Relaxed point defects in CaTiO3 (Pnma)

Each is one defect in a periodic cell, named by the atoms that it adds and removes. Nearby atoms may have rearranged, and its site needn't be the most stable one. Unless it was free, the lattice is the bulk crystal's, which may come from another functional.

Sc in place of one Ti atom (Ca16O48ScTi15, charge +1), loosely relaxed in r2SCAN:
80
Lattice="0 0 10.7234 -5.4512 -7.6238 5.3617 5.4512 -7.6238 5.3617" pbc="T T T"
Ca -0.271 -1.903 2.809
O 1.149 -3.477 3.825
O -1.581 -3.534 4.247
O -0.017 -5.703 4.99
Ti 0.01 -7.618 5.391
Ca 2.722 -5.66 5.358
Ca -2.396 -5.639 5.402
Ti 0.004 -3.78 5.353
Sc -5.301 -7.722 5.514
O 0.084 -1.891 5.752
O 1.603 -7.356 6.511
O 1.541 -4.058 6.523
O -3.753 -7.094 6.55
O -1.1 -7.302 6.944
O -1.157 -4.084 6.917
O 4.328 -7.358 7.076
O -2.638 -9.488 7.628
O 2.778 -9.571 7.702
Ti -2.699 -7.625 8.04
Ca 0.227 -5.686 7.989
Ca -0.19 -1.924 8.049
Ca -0.207 -9.561 8.083
Ti 2.743 -7.583 8.057
Ti -2.704 -3.834 8.07
O -2.752 -5.665 8.535
O 2.585 -5.726 8.472
O 1.089 -11.313 9.209
O 1.138 -7.988 9.205
O -4.305 -7.887 9.162
O 1.186 -3.501 9.172
O -1.579 -11.148 9.603
O -1.567 -7.96 9.61
O -1.541 -3.42 9.598
O 3.858 -7.914 9.66
O -0.119 -5.728 10.282
Ca -2.972 -9.505 10.656
Ca 2.514 -9.525 10.681
Ti -0.035 -7.558 10.668
Ti 5.444 -7.618 10.714
Ti 0.015 -3.799 10.726
Ti -0.036 -11.287 10.779
Ca -2.495 -5.735 10.825
Ca 2.974 -5.694 10.754
O 0.108 -9.554 11.188
O 0.138 -2.018 11.264
O 1.587 -7.322 11.807
O 1.592 -4.129 11.821
O 1.542 -11.78 11.868
O -3.862 -7.363 11.866
O -1.168 -11.935 12.178
O -1.105 -7.337 12.269
O 4.3 -7.283 12.28
O -1.177 -4.161 12.277
O -2.509 -9.584 12.944
O 2.859 -9.468 13.046
Ti 2.661 -7.589 13.281
Ca 0.26 -13.32 13.436
Ti -2.711 -11.43 13.377
Ti -2.727 -7.655 13.425
Ca 0.166 -5.714 13.374
Ti -2.715 -3.821 13.399
Ti 2.715 -3.83 13.381
Ca -0.187 -9.452 13.507
O 2.501 -5.676 13.743
O -2.804 -5.761 13.811
O 1.171 -11.094 14.545
O -4.166 -8.104 14.528
O 1.223 -7.917 14.575
O -1.521 -11.164 14.906
O 3.928 -7.603 14.948
O -1.499 -7.936 14.959
O -0.058 -13.327 15.739
Ca -2.868 -9.604 16.024
Ti 0.022 -11.411 16.063
Ca 2.492 -9.517 16.079
O 0.107 -9.527 16.498
O 1.589 -11.717 17.21
O -1.165 -11.692 17.619
Ca 0.29 -13.299 18.535
O -0.787 -13.921 20.456

Sc in place of one Ti atom (Ca40O120ScTi39, charge -1), relaxed in r2SCAN:
200
Lattice="5.4512 7.6238 -10.7234 5.4512 -7.6238 -10.7234 -10.9023 7.6238 -5.3617" pbc="T T T"
O 2.839 5.712 -24.53
Ca -0.242 5.715 -24.047
O 1.147 4.115 -23.008
O 1.148 7.319 -23.001
O 3.872 4.113 -22.562
O -1.599 7.316 -22.533
O 5.353 1.907 -21.853
Ca 2.496 5.72 -21.503
Ti 0.001 7.622 -21.45
Ca 8.396 1.91 -21.405
Ti 0.005 3.807 -21.447
Ti 5.451 3.815 -21.447
Ca -2.489 9.525 -21.384
O 0.111 5.715 -21.043
O 7.024 0.305 -20.322
O 1.584 3.502 -20.326
O 7.031 3.502 -20.322
O 1.585 7.931 -20.323
O -1.137 3.506 -19.89
O 4.307 3.506 -19.884
O -1.132 7.929 -19.879
O 9.724 0.362 -19.794
O -2.61 5.718 -19.189
O 2.827 5.716 -19.18
Ti 8.193 0.018 -18.765
Ca 0.228 1.9 -18.813
Ca 5.676 1.899 -18.812
Ti -2.726 3.813 -18.764
Ti 2.726 3.811 -18.767
Ti -2.721 7.62 -18.766
Ca 0.233 9.524 -18.814
Ti -2.725 11.44 -18.769
Ca -0.231 5.719 -18.726
O -2.825 1.908 -18.368
O 2.623 1.907 -18.356
O -2.82 9.528 -18.366
O 8.031 1.919 -18.322
O 1.141 7.314 -17.651
O -4.301 11.734 -17.65
O 1.148 -0.308 -17.647
O 6.575 -0.311 -17.63
O 1.145 4.121 -17.647
O 6.586 4.133 -17.643
O -4.292 4.153 -17.647
O -4.301 7.317 -17.646
O 3.865 -0.304 -17.204
O -1.581 4.116 -17.208
O 3.866 4.118 -17.206
O -1.587 7.312 -17.207
O -0.101 1.905 -16.499
O 5.345 1.909 -16.494
O -0.108 9.53 -16.503
Ca 2.488 -1.904 -16.136
Ca 7.934 -1.912 -16.137
Ti -0.002 -0.002 -16.084
Ti 5.457 0 -16.089
Ti 0.005 3.812 -16.085
Ti 5.454 3.811 -16.09
Ca -2.964 5.717 -16.128
Ca 2.489 5.722 -16.143
Ti 0.003 7.625 -16.081
Ti -5.445 11.442 -16.07
Ca -2.476 1.926 -16.049
Ca 2.96 1.904 -16.037
Ca -2.495 9.512 -16.048
O 5.544 -1.908 -15.669
O -5.351 5.734 -15.67
O 0.1 5.714 -15.679
O 5.55 5.719 -15.674
O -5.314 13.255 -15.607
O 7.031 -4.117 -14.965
O 1.591 0.306 -14.974
O 7.034 0.303 -14.963
O -3.869 3.508 -14.959
O 1.577 3.494 -14.968
O 7.033 3.509 -14.969
O -3.868 7.93 -14.959
O 1.566 7.933 -14.984
O -3.856 11.08 -14.955
O -3.778 0.35 -14.933
O -1.105 0.296 -14.507
O 4.309 0.311 -14.519
O -1.143 3.503 -14.528
O 4.309 3.508 -14.524
O -1.147 7.928 -14.527
O -1.141 11.126 -14.528
O 2.817 -1.901 -13.829
O -2.618 5.716 -13.811
O 2.801 5.706 -13.843
Ca -5.211 9.518 -13.458
Ca 0.228 9.524 -13.451
Ti 2.725 -3.807 -13.399
Ca -0.228 -1.901 -13.358
Ca 5.211 -1.895 -13.351
Ti -2.724 0.009 -13.418
Ti 2.728 0 -13.411
Ca -5.198 1.927 -13.443
Ca 0.234 1.908 -13.447
Ca 5.687 1.906 -13.446
Ti -2.726 3.81 -13.403
Ti 2.726 3.813 -13.406
Ca -5.687 5.717 -13.363
Ca -0.234 5.715 -13.362
Ca 5.198 5.696 -13.366
Ti -2.728 7.623 -13.398
Ti 2.723 7.614 -13.391
Ti -2.725 11.43 -13.41
O -2.802 1.917 -12.966
O 2.617 1.907 -12.998
O -2.817 9.524 -12.98
O 1.141 -3.503 -12.281
O 1.146 -0.305 -12.282
O -4.309 4.115 -12.285
O 1.143 4.119 -12.28
O -4.31 7.312 -12.29
O 1.104 7.327 -12.302
O 3.856 -3.457 -11.854
O 3.868 -0.307 -11.85
O 3.777 7.273 -11.876
O -1.566 -0.31 -11.825
O -7.033 4.114 -11.84
O -1.577 4.129 -11.841
O 3.869 4.115 -11.85
O -7.034 7.32 -11.846
O -1.592 7.317 -11.835
O -7.031 11.74 -11.844
O 5.313 -5.631 -11.201
O -5.55 1.903 -11.135
O -0.1 1.909 -11.13
O 5.351 1.889 -11.138
O -5.544 9.531 -11.14
Ca 2.495 -1.889 -10.76
Ca -2.96 5.719 -10.772
Ca 2.476 5.697 -10.76
Ti 5.445 -3.819 -10.739
Ti -0.003 -0.002 -10.728
Ti 5.451 0 -10.724
Ca -2.489 1.901 -10.665
Ca 2.964 1.906 -10.681
Ti -5.454 3.811 -10.719
Ti -0.005 3.811 -10.724
Ti -5.457 7.622 -10.72
Ti 0.002 7.625 -10.725
Ca -7.935 9.534 -10.672
Ca -2.489 9.527 -10.672
O 0.107 -1.907 -10.306
O -5.345 5.714 -10.315
O 0.101 5.718 -10.31
O 1.587 0.311 -9.602
O -3.866 3.505 -9.603
O 1.58 3.507 -9.601
O -3.865 7.927 -9.605
O 4.3 -4.111 -9.159
O -1.141 0.309 -9.158
O 4.301 0.307 -9.163
O -6.586 3.49 -9.165
O -1.145 3.502 -9.162
O 4.292 3.47 -9.162
O -6.575 7.934 -9.179
O -1.148 7.931 -9.162
O -8.031 5.704 -8.487
O -2.624 5.716 -8.453
O 2.819 -1.905 -8.443
O 2.824 5.715 -8.441
Ca 0.231 1.904 -8.083
Ti 2.725 -3.817 -8.04
Ca -0.234 -1.901 -7.995
Ti -2.726 0 -8.043
Ti 2.72 0.002 -8.042
Ti -2.726 3.812 -8.042
Ti 2.726 3.809 -8.045
Ca -5.676 5.723 -7.997
Ca -0.228 5.723 -7.996
Ti -8.193 7.605 -8.044
Ti -2.726 7.623 -8.043
O -2.828 1.906 -7.629
O 2.609 1.905 -7.62
O -9.724 7.261 -7.015
O 1.132 -0.306 -6.929
O -4.307 4.117 -6.925
O 1.137 4.117 -6.919
O -1.586 -0.308 -6.486
O -7.031 4.12 -6.487
O -1.585 4.121 -6.483
O -7.024 7.318 -6.487
O -0.111 1.908 -5.766
Ca 2.489 -1.902 -5.425
Ti -0.001 0.001 -5.358
Ti -5.452 3.808 -5.361
Ti -0.005 3.816 -5.362
Ca -8.396 5.713 -5.404
Ca -2.496 1.903 -5.306
O -5.354 5.716 -4.956
O 1.599 0.307 -4.276
O -3.872 3.51 -4.246
O -1.148 0.303 -3.807
O -1.148 3.508 -3.8
Ca 0.242 1.908 -2.761
O -2.839 1.911 -2.279
Sc 0 -0.001 0
